Relaxed structures from a DFT study of SiBr4 adsorbed on Si-terminated ZrSi2(021) (axes c < a < b)

They can include metastable forms and reference structures, such as a clean host or a free molecule. Learned potentials proposed many of the starting structures, and made any amorphous part.

A slab (Br4Si37Zr18), relaxed in rev-vdW-DF2 with the first 30 atoms held:
59
Lattice="9.9472 0 0 -3.7619 9.2084 0 0 0 27.5" pbc="T T F"
Si 2.498 0.55 6
Si 4.559 3.619 6
Si 6.621 6.689 6
Si 7.399 1.712 6.352
Si -0.487 4.781 6.352
Si 1.575 7.851 6.352
Zr 9.669 0.187 7.045
Zr 1.783 3.256 7.045
Zr 3.845 6.326 7.045
Zr 4.782 1.242 7.301
Zr 6.844 4.311 7.301
Zr -1.041 7.381 7.301
Si -0.833 2.787 7.993
Si 1.229 5.856 7.993
Si 3.291 8.926 7.993
Si 2.007 0.879 8.345
Si 4.068 3.949 8.345
Si 6.13 7.018 8.345
Si 5.917 2.707 9.291
Si -1.969 5.777 9.291
Si 0.093 8.846 9.291
Si 8.756 0.8 9.642
Si 0.871 3.869 9.642
Si 2.932 6.939 9.642
Zr 3.141 2.345 10.335
Zr 5.202 5.414 10.335
Zr -2.683 8.484 10.335
Zr 6.14 0.33 10.591
Zr 8.202 3.4 10.591
Zr 0.316 6.469 10.591
Si 0.514 1.882 11.277
Si 2.575 4.951 11.287
Si 4.637 8.022 11.286
Si 5.396 3.055 11.662
Si -2.488 6.127 11.662
Si -0.425 9.194 11.66
Si 7.225 1.823 12.598
Si -0.655 4.9 12.598
Si 1.407 7.964 12.589
Si 2.249 2.933 12.997
Si 4.316 6.01 13.008
Si -3.565 9.087 12.997
Zr 4.559 1.392 13.639
Zr 6.621 4.461 13.63
Zr -1.264 7.531 13.639
Zr -0.395 2.493 13.868
Zr 1.67 5.563 13.899
Zr 3.729 8.628 13.898
Si 1.811 1.011 14.536
Si 3.887 4.051 14.488
Si 5.967 7.148 14.488
Si 7.018 1.98 14.934
Si -0.879 5.032 14.934
Si 1.18 8.116 14.917
Br 1.846 5.473 17.562
Br 3.878 8.496 17.566
Br 5.452 5.245 17.909
Si 3.663 6.445 18.407
Br 3.441 6.592 20.601

A slab (Br4Si37Zr18), relaxed in rev-vdW-DF2 with the first 30 atoms held:
59
Lattice="9.9472 0 0 -3.7619 9.2084 0 0 0 27.5" pbc="T T F"
Si 2.498 0.55 6
Si 4.559 3.619 6
Si 6.621 6.689 6
Si 7.399 1.712 6.352
Si -0.487 4.781 6.352
Si 1.575 7.851 6.352
Zr 9.669 0.187 7.045
Zr 1.783 3.256 7.045
Zr 3.845 6.326 7.045
Zr 4.782 1.242 7.301
Zr 6.844 4.311 7.301
Zr -1.041 7.381 7.301
Si -0.833 2.787 7.993
Si 1.229 5.856 7.993
Si 3.291 8.926 7.993
Si 2.007 0.879 8.345
Si 4.068 3.949 8.345
Si 6.13 7.018 8.345
Si 5.917 2.707 9.291
Si -1.969 5.777 9.291
Si 0.093 8.846 9.291
Si 8.756 0.8 9.642
Si 0.871 3.869 9.642
Si 2.932 6.939 9.642
Zr 3.141 2.345 10.335
Zr 5.202 5.414 10.335
Zr -2.683 8.484 10.335
Zr 6.14 0.33 10.591
Zr 8.202 3.4 10.591
Zr 0.316 6.469 10.591
Si 0.513 1.882 11.276
Si 2.577 4.952 11.278
Si 4.638 8.02 11.276
Si 5.392 3.063 11.67
Si -2.495 6.127 11.67
Si -0.432 9.198 11.666
Si 7.22 1.833 12.594
Si -0.665 4.902 12.599
Si 1.397 7.97 12.597
Si 2.25 2.93 12.996
Si 4.325 6.018 13.001
Si -3.567 9.08 12.991
Zr 4.56 1.393 13.643
Zr -1.266 7.532 13.647
Zr 6.62 4.46 13.662
Zr -0.396 2.492 13.87
Zr 1.672 5.56 13.867
Zr 3.73 8.632 13.867
Si 1.804 0.998 14.524
Si 3.878 4.07 14.482
Si 5.945 7.171 14.525
Si 7.026 1.955 14.933
Si -0.849 5.033 14.939
Si 1.202 8.104 14.936
Br 6.324 4.745 17.604
Br 3.733 2.229 17.864
Br 2.863 5.751 17.987
Si 4.376 4.235 18.55
Br 4.624 4.221 20.745

A slab (Br4Si37Zr18), relaxed in rev-vdW-DF2 with the first 30 atoms held:
59
Lattice="9.9472 0 0 -3.7619 9.2084 0 0 0 27.5" pbc="T T F"
Si 2.498 0.55 6
Si 4.559 3.619 6
Si 6.621 6.689 6
Si 7.399 1.712 6.352
Si -0.487 4.781 6.352
Si 1.575 7.851 6.352
Zr 9.669 0.187 7.045
Zr 1.783 3.256 7.045
Zr 3.845 6.326 7.045
Zr 4.782 1.242 7.301
Zr 6.844 4.311 7.301
Zr -1.041 7.381 7.301
Si -0.833 2.787 7.993
Si 1.229 5.856 7.993
Si 3.291 8.926 7.993
Si 2.007 0.879 8.345
Si 4.068 3.949 8.345
Si 6.13 7.018 8.345
Si 5.917 2.707 9.291
Si -1.969 5.777 9.291
Si 0.093 8.846 9.291
Si 8.756 0.8 9.642
Si 0.871 3.869 9.642
Si 2.932 6.939 9.642
Zr 3.141 2.345 10.335
Zr 5.202 5.414 10.335
Zr -2.683 8.484 10.335
Zr 6.14 0.33 10.591
Zr 8.202 3.4 10.591
Zr 0.316 6.469 10.591
Si 0.514 1.883 11.276
Si 2.577 4.952 11.276
Si 4.638 8.02 11.278
Si 5.393 3.062 11.67
Si -2.497 6.128 11.67
Si -0.431 9.199 11.666
Si 7.22 1.831 12.599
Si -0.666 4.902 12.594
Si 1.398 7.971 12.597
Si 2.255 2.938 12.991
Si 4.313 5.998 13.002
Si -3.561 9.086 12.995
Zr 4.557 1.393 13.647
Zr -1.265 7.53 13.642
Zr 6.622 4.463 13.663
Zr -0.395 2.494 13.87
Zr 1.667 5.561 13.867
Zr 3.733 8.627 13.867
Si 1.82 1.021 14.524
Si 3.857 4.062 14.526
Si 5.946 7.15 14.482
Si 7.029 1.952 14.939
Si -0.852 5.035 14.933
Si 1.199 8.101 14.935
Br 6.265 4.626 17.595
Br -2.385 7.996 17.872
Br 3.982 7.414 17.977
Si 5.966 6.615 18.546
Br 6.068 6.383 20.741

A slab (Br4Si37Zr18), relaxed in rev-vdW-DF2 with the first 30 atoms held:
59
Lattice="9.9472 0 0 -3.7619 9.2084 0 0 0 27.5" pbc="T T F"
Si 2.498 0.55 6
Si 4.559 3.619 6
Si 6.621 6.689 6
Si 7.399 1.712 6.352
Si -0.487 4.781 6.352
Si 1.575 7.851 6.352
Zr 9.669 0.187 7.045
Zr 1.783 3.256 7.045
Zr 3.845 6.326 7.045
Zr 4.782 1.242 7.301
Zr 6.844 4.311 7.301
Zr -1.041 7.381 7.301
Si -0.833 2.787 7.993
Si 1.229 5.856 7.993
Si 3.291 8.926 7.993
Si 2.007 0.879 8.345
Si 4.068 3.949 8.345
Si 6.13 7.018 8.345
Si 5.917 2.707 9.291
Si -1.969 5.777 9.291
Si 0.093 8.846 9.291
Si 8.756 0.8 9.642
Si 0.871 3.869 9.642
Si 2.932 6.939 9.642
Zr 3.141 2.345 10.335
Zr 5.202 5.414 10.335
Zr -2.683 8.484 10.335
Zr 6.14 0.33 10.591
Zr 8.202 3.4 10.591
Zr 0.316 6.469 10.591
Si 0.514 1.882 11.275
Si 2.576 4.951 11.277
Si 4.637 8.021 11.275
Si 5.39 3.061 11.67
Si -2.494 6.128 11.668
Si -0.431 9.199 11.668
Si 7.219 1.832 12.594
Si -0.665 4.902 12.599
Si 1.396 7.97 12.599
Si 2.251 2.929 12.999
Si 4.324 6.017 12.998
Si -3.569 9.079 12.988
Zr -1.267 7.532 13.648
Zr 4.56 1.393 13.653
Zr 6.62 4.46 13.651
Zr -0.395 2.491 13.869
Zr 1.672 5.559 13.867
Zr 3.729 8.632 13.869
Si 1.798 0.993 14.523
Si 3.88 4.075 14.482
Si 5.945 7.168 14.523
Si 7.03 1.96 14.933
Si -0.856 5.03 14.939
Si 1.205 8.097 14.939
Br 4.021 1.778 17.689
Br 5.995 4.814 17.706
Br 2.391 4.995 18.104
Si 4.207 3.813 18.558
Br 4.44 3.648 20.749

A slab (Br4Si37Zr18), relaxed in rev-vdW-DF2 with the first 30 atoms held:
59
Lattice="9.9472 0 0 -3.7619 9.2084 0 0 0 27.5" pbc="T T F"
Si 2.498 0.55 6
Si 4.559 3.619 6
Si 6.621 6.689 6
Si 7.399 1.712 6.352
Si -0.487 4.781 6.352
Si 1.575 7.851 6.352
Zr 9.669 0.187 7.045
Zr 1.783 3.256 7.045
Zr 3.845 6.326 7.045
Zr 4.782 1.242 7.301
Zr 6.844 4.311 7.301
Zr -1.041 7.381 7.301
Si -0.833 2.787 7.993
Si 1.229 5.856 7.993
Si 3.291 8.926 7.993
Si 2.007 0.879 8.345
Si 4.068 3.949 8.345
Si 6.13 7.018 8.345
Si 5.917 2.707 9.291
Si -1.969 5.777 9.291
Si 0.093 8.846 9.291
Si 8.756 0.8 9.642
Si 0.871 3.869 9.642
Si 2.932 6.939 9.642
Zr 3.141 2.345 10.335
Zr 5.202 5.414 10.335
Zr -2.683 8.484 10.335
Zr 6.14 0.33 10.591
Zr 8.202 3.4 10.591
Zr 0.316 6.469 10.591
Si 0.513 1.881 11.276
Si 2.577 4.952 11.275
Si 4.639 8.02 11.276
Si 5.394 3.062 11.67
Si -2.495 6.131 11.673
Si -0.433 9.196 11.67
Si 7.221 1.832 12.595
Si -0.664 4.901 12.587
Si 1.397 7.97 12.595
Si 2.26 2.937 12.992
Si 4.316 5.999 13
Si -3.559 9.082 13.003
Zr 4.561 1.391 13.646
Zr 6.626 4.462 13.661
Zr -1.263 7.526 13.662
Zr -0.393 2.492 13.865
Zr 1.668 5.56 13.866
Zr 3.732 8.629 13.864
Si 1.824 1.028 14.527
Si 3.864 4.064 14.527
Si 5.928 7.151 14.507
Si 7.031 1.956 14.935
Si -0.844 5.021 14.925
Si 1.21 8.099 14.935
Br 6.029 4.916 17.615
Br -1.919 7.943 17.582
Br -0.444 4.807 18.626
Si -2.291 6.026 18.643
Br 7.055 6.447 20.727
